Relaxed surfaces of CuAu3Hf8 (P4/mmm)

Miller indices refer to the conventional cell with roughly a = 4.5 Å, c = 11.5 Å. A slab's termination, or an adsorbate's site, needn't be the most stable one. Unless it was free, the lattice is the bulk crystal's, which may come from another functional.

A (001) slab (3 Au, 1 Cu and 8 Hf atoms), relaxed in r2SCAN:
12
Lattice="4.532 0 0 0 4.532 0 0 0 26.6256" pbc="T T F"
Au 2.266 0 7.722
Hf 2.266 2.266 9.437
Hf 0 0 9.453
Hf 0 2.266 11.448
Hf 2.266 0 11.532
Cu 0 0 13.313
Au 2.266 2.266 13.313
Hf 0 2.266 15.093
Hf 2.266 0 15.177
Hf 0 0 17.173
Hf 2.266 2.266 17.189
Au 0 2.266 18.903

A (001) slab (3 Au, 1 Cu and 8 Hf atoms), relaxed in r2SCAN with the first 4 atoms held:
12
Lattice="4.532 0 0 0 4.532 0 0 0 24.7194" pbc="T T F"
Hf 2.266 0 11.484
Hf 0 2.266 11.484
Cu 0 0 13.313
Au 2.266 2.266 13.313
Au 2.266 0 7.677
Au 0 2.266 7.677
Hf 0 0 9.398
Hf 2.266 2.266 9.386
Hf 2.266 0 15.126
Hf 0 2.266 15.126
Hf 0 0 17.093
Hf 2.266 2.266 17.12

A (113) slab (15 Au, 5 Cu and 40 Hf atoms), relaxed in r2SCAN:
60
Lattice="6.4093 0 0 3.2046 15.0858 0 0 0 25.0165" pbc="T T F"
Hf 3.205 3.135 7.536
Hf 6.409 3.131 7.537
Hf 1.613 0.476 7.578
Hf 4.796 0.476 7.578
Hf 3.205 8.083 7.605
Hf 6.409 8.084 7.598
Hf 4.776 10.72 7.622
Hf 8.042 10.72 7.622
Au 1.598 5.64 7.692
Au 4.811 5.64 7.692
Au 3.205 13.152 7.724
Cu 6.409 13.183 7.821
Au 1.606 3.376 9.88
Au 4.804 3.376 9.88
Au 6.409 10.942 9.887
Cu 3.205 10.964 9.933
Hf 4.812 13.441 10.035
Hf 8.007 13.441 10.035
Hf 3.205 0.963 10.084
Hf 6.409 0.965 10.08
Hf 3.205 5.956 10.054
Hf 6.409 5.972 10.058
Hf 4.806 8.576 10.119
Hf 8.012 8.576 10.119
Hf 3.205 3.92 12.437
Hf 6.409 3.901 12.414
Hf 4.815 11.375 12.404
Hf 8.003 11.375 12.404
Au 1.602 1.416 12.508
Au 4.807 1.416 12.508
Au 3.205 8.959 12.508
Cu 6.409 8.959 12.508
Hf 1.594 6.543 12.612
Hf 4.815 6.543 12.612
Hf 3.205 13.998 12.58
Hf 6.409 14.017 12.603
Hf 3.205 1.868 14.937
Hf 6.409 1.869 14.933
Hf 4.806 9.342 14.897
Hf 8.012 9.342 14.897
Hf 1.598 4.477 14.981
Hf 4.812 4.477 14.981
Hf 6.409 11.946 14.959
Hf 3.205 11.962 14.963
Cu 3.205 6.954 15.083
Au 6.409 6.976 15.13
Au 4.804 14.542 15.136
Au 8.015 14.542 15.136
Cu 6.409 4.735 17.195
Au 3.205 4.766 17.292
Au 4.811 12.278 17.325
Au 8.007 12.278 17.325
Hf 1.592 2.356 17.438
Hf 4.817 2.356 17.438
Hf 1.633 7.198 17.395
Hf 4.776 7.198 17.395
Hf 3.205 9.836 17.412
Hf 6.409 9.834 17.419
Hf 3.205 14.783 17.48
Hf 6.409 14.787 17.48
